Relaxed surfaces of Pd3Te (I4/mmm)

Miller indices refer to the conventional cell with roughly a = 4.0 Å, c = 19.7 Å. A slab's termination, or an adsorbate's site, needn't be the most stable one. Unless it was free, the lattice is the bulk crystal's, which may come from another functional.

A (001) slab (6 Pd and 2 Te atoms), relaxed in RPBE:
8
Lattice="3.994 0 0 0 3.994 0 0 0 21.7618" pbc="T T F"
Te 0 0 7.13
Pd 1.997 0 8.846
Pd 0 1.997 8.846
Pd 0 0 10.881
Pd 1.997 1.997 10.881
Pd 1.997 0 12.915
Pd 0 1.997 12.915
Te 0 0 14.632

A (001) slab with H added as an adsorbate (1 H, 12 Pd and 4 Te atoms), relaxed in RPBE with the first 10 atoms held:
17
Lattice="3.994 3.994 0 -3.994 3.994 0 0 0 21.7618" pbc="T T F"
Te 0 0 5.88
Te 0 3.994 5.88
Pd 0 1.997 7.596
Pd -1.997 3.994 7.596
Pd 1.997 3.994 7.596
Pd 0 5.991 7.596
Pd 0 0 9.631
Pd -1.997 1.997 9.631
Pd 1.997 1.997 9.631
Pd 0 3.994 9.631
H -1.956 1.956 11.379
Pd 0.014 1.997 11.715
Pd -1.997 4.007 11.709
Pd 1.997 3.98 11.715
Pd -0.013 5.991 11.709
Te -3.989 3.989 13.456
Te -0.006 4 13.456
